Relaxed crystal structures

BeSiSb2 (I-42d), relaxed in r2SCAN:
{"group": "I-42d", "cell": {"a": 5.818, "c": 11.621}, "sites": [["Be", "4a", 0, 0, 0], ["Si", "4b", 0, 0, 0.5], ["Sb", "8d", 0.229, 0.25, 0.125]]}
